Relaxed structures from a DFT study of As on C's site at the Lomer edge dislocation in C (Fd-3m)

They can include metastable forms and reference structures, such as a clean host or a free molecule. Learned potentials proposed many of the starting structures, and made any amorphous part.

The defect in the dipole's cell (AsC559, charge +1), relaxed in r2SCAN:
560
Lattice="12.608 -12.6352 -1.2587 12.6073 12.6352 1.2585 0 0 10.0687" pbc="T T T"
C 12.627 -11.271 -0.001
C 13.99 -10.379 -0.001
C 11.497 -10.333 -0.001
C 12.911 -7.665 -0.001
C 15.447 -7.688 -0.001
C 7.977 -7.553 -0.001
C 10.438 -7.629 -0.001
C 11.689 -6.756 -0.001
C 14.191 -6.77 -0.001
C 16.753 -6.783 -0.001
C 6.722 -6.723 -0.001
C 9.229 -6.732 -0.001
C 5.48 -4.225 -0.001
C 7.964 -4.225 -0.001
C 10.4 -4.127 -0.001
C 12.865 -4.07 -0.001
C 15.41 -4.037 -0.001
C 18.016 -3.978 -0.001
C 20.643 -3.978 -0.001
C 6.722 -3.429 -0.001
C 4.308 -3.299 -0.001
C 9.135 -3.299 -0.001
C 11.558 -3.187 -0.001
C 14.062 -3.149 -0.001
C 16.645 -3.097 -0.002
C 22.014 -3.097 -0.002
C 19.329 -3.01 -0.002
C 5.923 -0.845 -0.001
C 7.521 -0.845 -0.001
C 0.988 -0.472 -0.001
C 3.498 -0.543 -0.001
C 9.946 -0.543 -0.001
C 12.456 -0.472 -0.001
C 14.984 -0.429 -0.003
C 17.595 -0.352 -0.019
C 21.064 -0.351 -0.019
C 23.675 -0.429 -0.004
C 12.477 -12.159 1.259
C 14.07 -9.483 1.258
C 11.57 -9.44 1.26
C 12.872 -8.56 1.259
C 15.415 -8.6 1.258
C 10.407 -8.499 1.26
C 6.722 -5.89 1.262
C 9.227 -5.884 1.261
C 11.688 -5.873 1.258
C 14.19 -5.863 1.258
C 16.752 -5.855 1.258
C 19.329 -5.851 1.258
C 5.467 -5.059 1.259
C 7.977 -5.059 1.259
C 10.438 -4.996 1.258
C 12.909 -4.966 1.258
C 15.444 -4.948 1.258
C 18.034 -4.91 1.258
C 6.722 -2.621 1.258
C 4.376 -2.434 1.258
C 9.067 -2.434 1.258
C 11.466 -2.295 1.258
C 13.974 -2.255 1.258
C 16.577 -2.195 1.258
C 22.082 -2.195 1.258
C 19.33 -2.091 1.258
C 5.636 -1.671 1.258
C 7.807 -1.671 1.258
C 3.315 -1.43 1.258
C 10.128 -1.43 1.258
C 12.6 -1.358 1.258
C 15.132 -1.311 1.258
C 23.527 -1.311 1.258
C 17.769 -1.209 1.258
C 20.89 -1.209 1.258
C 5.17 1.191 1.258
C 8.273 1.191 1.258
C 2.541 1.313 1.258
C 10.902 1.313 1.258
C 13.424 1.364 1.258
C 15.864 1.436 1.258
C 22.794 1.436 1.258
C 18.102 1.511 1.258
C 20.557 1.511 1.258
C 6.721 2.075 1.258
C 3.978 2.186 1.258
C 9.465 2.186 1.258
C 12.061 2.257 1.258
C 14.554 2.302 1.258
C 16.931 2.421 1.258
C 21.727 2.421 1.258
As 19.329 2.68 1.258
C 5.427 4.904 1.258
C 8.016 4.904 1.258
C 10.604 4.947 1.258
C 13.14 4.97 1.258
C 15.613 5.006 1.258
C 18.074 5.082 1.258
C 6.721 5.845 1.258
C 9.298 5.852 1.258
C 11.86 5.865 1.258
C 14.362 5.879 1.258
C 16.822 5.903 1.258
C 15.651 8.508 1.258
C 10.641 8.598 1.258
C 13.186 8.566 1.258
C 14.493 9.448 1.258
C 11.989 9.486 1.258
C 12.613 -11.272 2.518
C 13.984 -10.378 2.517
C 11.477 -10.333 2.519
C 12.913 -7.664 2.518
C 15.448 -7.688 2.517
C 10.442 -7.625 2.521
C 7.998 -7.531 2.544
C 11.691 -6.755 2.518
C 14.192 -6.77 2.517
C 16.753 -6.783 2.517
C 6.722 -6.715 2.527
C 9.239 -6.718 2.53
C 5.48 -4.223 2.518
C 7.964 -4.223 2.518
C 10.401 -4.126 2.517
C 12.865 -4.069 2.517
C 15.41 -4.037 2.517
C 18.016 -3.978 2.517
C 20.643 -3.978 2.517
C 6.722 -3.427 2.517
C 4.308 -3.298 2.517
C 9.135 -3.298 2.517
C 11.558 -3.186 2.516
C 14.062 -3.149 2.517
C 16.645 -3.097 2.518
C 22.014 -3.097 2.518
C 19.329 -3.01 2.518
C 5.923 -0.844 2.516
C 7.521 -0.844 2.516
C 0.987 -0.472 2.517
C 3.497 -0.543 2.517
C 9.946 -0.543 2.517
C 12.456 -0.472 2.517
C 14.984 -0.429 2.519
C 17.595 -0.352 2.534
C 21.064 -0.352 2.534
C 23.675 -0.429 2.519
C 5.001 0.314 2.517
C 8.443 0.315 2.517
C 2.397 0.428 2.517
C 11.047 0.428 2.517
C 13.574 0.476 2.517
C 16.074 0.546 2.522
C 22.585 0.546 2.522
C 18.509 0.8 2.538
C 20.15 0.801 2.538
C 6.721 2.999 2.517
C 4.044 3.09 2.517
C 9.399 3.09 2.517
C 11.981 3.152 2.517
C 14.482 3.195 2.518
C 16.907 3.305 2.528
C 21.751 3.305 2.528
C 5.41 3.971 2.517
C 8.033 3.971 2.517
C 10.636 4.035 2.517
C 13.179 4.075 2.518
C 15.644 4.137 2.519
C 9.299 6.78 2.517
C 11.861 6.772 2.517
C 14.363 6.763 2.517
C 16.824 6.751 2.519
C 15.612 7.639 2.516
C 8.017 7.725 2.517
C 10.606 7.687 2.517
C 13.142 7.669 2.516
C 14.585 10.34 2.516
C 12.076 10.38 2.516
C 13.45 11.277 2.516
C 18.059 4.277 2.561
C 20.6 4.277 2.561
C 19.329 3.56 2.724
C 12.469 -12.159 3.776
C 14.068 -9.484 3.775
C 11.564 -9.441 3.776
C 12.871 -8.561 3.776
C 15.414 -8.6 3.775
C 10.405 -8.499 3.777
C 6.722 -5.884 3.78
C 9.232 -5.877 3.781
C 11.689 -5.871 3.776
C 14.191 -5.863 3.775
C 16.752 -5.855 3.775
C 19.329 -5.851 3.775
C 5.465 -5.055 3.778
C 7.978 -5.055 3.778
C 10.442 -4.991 3.778
C 12.91 -4.965 3.776
C 15.445 -4.948 3.776
C 18.034 -4.91 3.776
C 6.722 -2.619 3.775
C 4.376 -2.432 3.775
C 9.068 -2.432 3.775
C 11.467 -2.294 3.775
C 13.974 -2.256 3.776
C 16.575 -2.197 3.78
C 22.084 -2.197 3.78
C 19.33 -2.091 3.779
C 5.636 -1.67 3.775
C 7.807 -1.67 3.775
C 3.314 -1.429 3.775
C 10.129 -1.429 3.775
C 12.601 -1.358 3.775
C 15.132 -1.312 3.777
C 23.526 -1.312 3.777
C 17.764 -1.211 3.785
C 20.895 -1.211 3.785
C 5.169 1.191 3.775
C 8.274 1.191 3.775
C 2.536 1.312 3.776
C 10.907 1.312 3.776
C 13.439 1.363 3.776
C 15.91 1.433 3.778
C 22.749 1.434 3.778
C 18.238 1.67 3.787
C 20.421 1.67 3.787
C 6.721 2.075 3.775
C 3.977 2.187 3.775
C 9.466 2.186 3.775
C 12.067 2.257 3.776
C 14.575 2.302 3.777
C 16.976 2.436 3.782
C 21.682 2.436 3.782
C 19.329 2.626 3.841
C 5.427 4.904 3.775
C 8.016 4.904 3.775
C 10.603 4.947 3.775
C 13.138 4.971 3.776
C 15.609 5.01 3.779
C 18.053 5.104 3.802
C 6.721 5.845 3.775
C 9.298 5.852 3.775
C 11.859 5.865 3.776
C 14.36 5.88 3.776
C 16.812 5.917 3.789
C 15.65 8.509 3.776
C 10.641 8.598 3.776
C 13.185 8.566 3.775
C 14.492 9.449 3.775
C 11.989 9.486 3.775
C 12.61 -11.272 5.034
C 13.983 -10.378 5.034
C 11.473 -10.335 5.034
C 12.911 -7.665 5.034
C 15.447 -7.688 5.034
C 7.981 -7.556 5.034
C 10.44 -7.627 5.034
C 11.69 -6.755 5.034
C 14.191 -6.771 5.034
C 16.753 -6.784 5.034
C 6.722 -6.725 5.034
C 9.23 -6.729 5.034
C 5.479 -4.22 5.034
C 7.965 -4.22 5.034
C 10.403 -4.122 5.034
C 12.866 -4.069 5.034
C 15.41 -4.038 5.035
C 18.016 -3.978 5.035
C 20.643 -3.978 5.035
C 6.722 -3.425 5.034
C 4.307 -3.296 5.034
C 9.136 -3.296 5.034
C 11.56 -3.184 5.034
C 14.062 -3.149 5.034
C 16.644 -3.097 5.036
C 22.015 -3.097 5.036
C 19.329 -3.008 5.035
C 5.922 -0.844 5.034
C 7.521 -0.844 5.034
C 0.983 -0.471 5.034
C 3.496 -0.543 5.034
C 9.948 -0.543 5.034
C 12.46 -0.471 5.034
C 14.993 -0.427 5.035
C 23.666 -0.427 5.035
C 17.601 -0.321 5.036
C 21.058 -0.321 5.036
C 5 0.315 5.034
C 8.443 0.315 5.034
C 2.394 0.428 5.034
C 11.049 0.428 5.034
C 13.582 0.476 5.034
C 16.094 0.545 5.035
C 22.565 0.545 5.035
C 18.526 0.838 5.039
C 20.133 0.838 5.039
C 6.721 2.999 5.034
C 4.043 3.09 5.034
C 9.4 3.09 5.034
C 11.983 3.151 5.034
C 14.487 3.194 5.035
C 16.911 3.308 5.038
C 21.747 3.308 5.038
C 5.41 3.971 5.034
C 8.033 3.971 5.034
C 10.637 4.035 5.034
C 13.181 4.074 5.034
C 15.647 4.136 5.035
C 18.081 4.24 5.044
C 20.578 4.24 5.044
C 9.298 6.78 5.034
C 11.86 6.772 5.034
C 14.362 6.764 5.035
C 16.818 6.758 5.04
C 15.609 7.644 5.037
C 8.017 7.725 5.034
C 10.606 7.687 5.034
C 13.141 7.67 5.034
C 14.584 10.341 5.034
C 12.076 10.38 5.035
C 13.449 11.278 5.034
C 19.329 3.439 5.067
C 12.469 -12.159 6.292
C 14.068 -9.484 6.292
C 11.564 -9.441 6.291
C 12.87 -8.561 6.292
C 15.414 -8.6 6.292
C 10.405 -8.499 6.29
C 6.722 -5.884 6.287
C 9.232 -5.877 6.286
C 11.689 -5.871 6.291
C 14.19 -5.863 6.292
C 16.752 -5.856 6.292
C 19.329 -5.851 6.292
C 5.465 -5.055 6.289
C 7.978 -5.055 6.289
C 10.441 -4.991 6.289
C 12.909 -4.966 6.292
C 15.444 -4.95 6.292
C 18.034 -4.91 6.292
C 6.722 -2.619 6.293
C 4.375 -2.432 6.293
C 9.068 -2.432 6.293
C 11.467 -2.294 6.293
C 13.976 -2.255 6.292
C 16.578 -2.191 6.292
C 22.081 -2.191 6.292
C 19.33 -2.083 6.292
C 5.636 -1.67 6.293
C 7.807 -1.67 6.293
C 3.314 -1.429 6.293
C 10.129 -1.429 6.293
C 12.603 -1.358 6.293
C 15.135 -1.311 6.292
C 23.523 -1.311 6.292
C 17.769 -1.196 6.292
C 20.89 -1.196 6.292
C 5.168 1.191 6.292
C 8.275 1.191 6.292
C 2.535 1.312 6.292
C 10.908 1.312 6.292
C 13.441 1.363 6.292
C 15.915 1.434 6.292
C 22.743 1.434 6.292
C 18.241 1.672 6.292
C 20.418 1.672 6.292
C 6.721 2.075 6.292
C 3.976 2.186 6.292
C 9.467 2.186 6.292
C 12.069 2.257 6.292
C 14.578 2.3 6.292
C 16.979 2.437 6.292
C 21.68 2.437 6.292
C 19.329 2.625 6.292
C 5.427 4.904 6.292
C 8.016 4.904 6.292
C 10.604 4.947 6.292
C 13.14 4.971 6.292
C 15.611 5.009 6.292
C 18.07 5.08 6.292
C 6.721 5.845 6.292
C 9.298 5.852 6.292
C 11.859 5.864 6.292
C 14.361 5.88 6.292
C 16.821 5.906 6.292
C 15.647 8.513 6.292
C 10.641 8.598 6.294
C 13.185 8.567 6.293
C 11.988 9.486 6.293
C 14.491 9.451 6.292
C 12.613 -11.272 7.55
C 11.476 -10.333 7.549
C 12.913 -7.664 7.55
C 10.442 -7.625 7.547
C 7.998 -7.531 7.524
C 11.691 -6.755 7.55
C 6.722 -6.715 7.54
C 9.239 -6.718 7.537
C 5.48 -4.223 7.55
C 7.964 -4.223 7.55
C 15.409 -4.038 7.549
C 18.016 -3.978 7.55
C 20.643 -3.978 7.55
C 16.644 -3.097 7.549
C 22.015 -3.097 7.549
C 19.329 -3.008 7.549
C 14.993 -0.427 7.55
C 23.666 -0.427 7.55
C 17.601 -0.321 7.548
C 21.058 -0.321 7.548
C 16.094 0.545 7.549
C 22.565 0.545 7.549
C 18.526 0.838 7.546
C 20.133 0.838 7.546
C 14.487 3.194 7.55
C 16.911 3.308 7.546
C 21.747 3.308 7.546
C 19.329 3.44 7.518
C 15.647 4.136 7.549
C 18.081 4.24 7.54
C 20.578 4.24 7.54
C 14.362 6.764 7.55
C 16.818 6.758 7.545
C 15.609 7.644 7.548
C 13.984 -10.378 7.55
C 15.447 -7.688 7.551
C 14.192 -6.771 7.55
C 16.753 -6.784 7.551
C 10.4 -4.126 7.55
C 12.865 -4.07 7.551
C 6.722 -3.427 7.551
C 4.308 -3.298 7.551
C 9.135 -3.298 7.551
C 11.558 -3.186 7.551
C 14.062 -3.15 7.55
C 5.922 -0.844 7.551
C 7.521 -0.844 7.551
C 0.983 -0.471 7.551
C 3.496 -0.543 7.551
C 9.948 -0.543 7.551
C 12.46 -0.471 7.551
C 5 0.315 7.551
C 8.443 0.315 7.551
C 2.394 0.428 7.551
C 11.049 0.428 7.551
C 13.582 0.476 7.55
C 6.721 2.999 7.551
C 4.043 3.09 7.551
C 9.4 3.09 7.551
C 11.983 3.151 7.551
C 5.41 3.971 7.551
C 8.033 3.971 7.551
C 10.637 4.035 7.551
C 13.181 4.074 7.55
C 9.299 6.779 7.551
C 11.861 6.772 7.551
C 8.017 7.725 7.551
C 10.607 7.686 7.551
C 13.141 7.67 7.551
C 14.583 10.342 7.551
C 12.075 10.381 7.551
C 13.448 11.278 7.551
C 19.329 2.626 8.744
C 12.477 -12.159 8.808
C 14.07 -9.483 8.809
C 11.569 -9.44 8.808
C 12.872 -8.56 8.808
C 15.415 -8.6 8.809
C 10.407 -8.499 8.807
C 6.722 -5.89 8.806
C 9.227 -5.884 8.807
C 11.688 -5.873 8.809
C 14.19 -5.863 8.809
C 16.752 -5.856 8.809
C 19.329 -5.851 8.809
C 5.467 -5.059 8.808
C 7.977 -5.059 8.808
C 10.438 -4.996 8.809
C 12.909 -4.966 8.809
C 15.444 -4.949 8.809
C 18.034 -4.91 8.809
C 6.722 -2.62 8.809
C 4.376 -2.434 8.809
C 9.067 -2.434 8.809
C 11.466 -2.295 8.809
C 13.974 -2.256 8.808
C 16.575 -2.197 8.804
C 22.084 -2.197 8.804
C 19.33 -2.091 8.806
C 5.636 -1.671 8.809
C 7.807 -1.671 8.809
C 3.315 -1.43 8.809
C 10.128 -1.43 8.809
C 12.601 -1.358 8.809
C 15.132 -1.313 8.807
C 23.527 -1.313 8.807
C 17.764 -1.211 8.8
C 20.895 -1.211 8.8
C 5.169 1.191 8.809
C 8.274 1.191 8.809
C 2.536 1.312 8.809
C 10.907 1.312 8.809
C 13.439 1.363 8.808
C 15.91 1.433 8.806
C 22.749 1.434 8.806
C 18.238 1.67 8.798
C 20.421 1.67 8.798
C 6.721 2.075 8.809
C 3.977 2.186 8.809
C 9.466 2.186 8.809
C 12.067 2.257 8.809
C 14.575 2.302 8.808
C 16.976 2.436 8.803
C 21.682 2.436 8.803
C 5.427 4.904 8.809
C 8.016 4.904 8.809
C 10.603 4.947 8.809
C 13.139 4.971 8.809
C 15.609 5.01 8.805
C 18.053 5.104 8.782
C 6.721 5.845 8.809
C 9.298 5.852 8.809
C 11.859 5.864 8.809
C 14.36 5.88 8.808
C 16.812 5.917 8.796
C 15.65 8.509 8.809
C 10.642 8.597 8.808
C 13.186 8.566 8.809
C 14.492 9.449 8.809
C 11.989 9.485 8.809
C 19.329 3.56 9.861
C 18.509 0.8 10.046
C 20.15 0.801 10.046
C 18.059 4.277 10.023
C 20.6 4.277 10.023
C 5.001 0.314 10.068
C 8.442 0.314 10.068
C 2.397 0.428 10.068
C 11.046 0.428 10.068
C 13.574 0.476 10.067
C 16.074 0.546 10.063
C 22.585 0.546 10.062
C 6.721 2.999 10.068
C 4.044 3.09 10.068
C 9.399 3.09 10.068
C 11.981 3.152 10.068
C 14.482 3.195 10.066
C 16.907 3.305 10.057
C 21.751 3.305 10.057
C 5.41 3.971 10.068
C 8.033 3.971 10.068
C 10.636 4.035 10.068
C 13.179 4.075 10.067
C 15.644 4.137 10.066
C 9.299 6.78 10.068
C 11.861 6.772 10.068
C 14.363 6.763 10.068
C 16.824 6.751 10.065
C 15.612 7.639 10.068
C 8.017 7.725 10.068
C 10.606 7.686 10.068
C 13.142 7.669 10.068
C 14.585 10.34 10.068
C 12.077 10.38 10.067
C 13.45 11.277 10.068
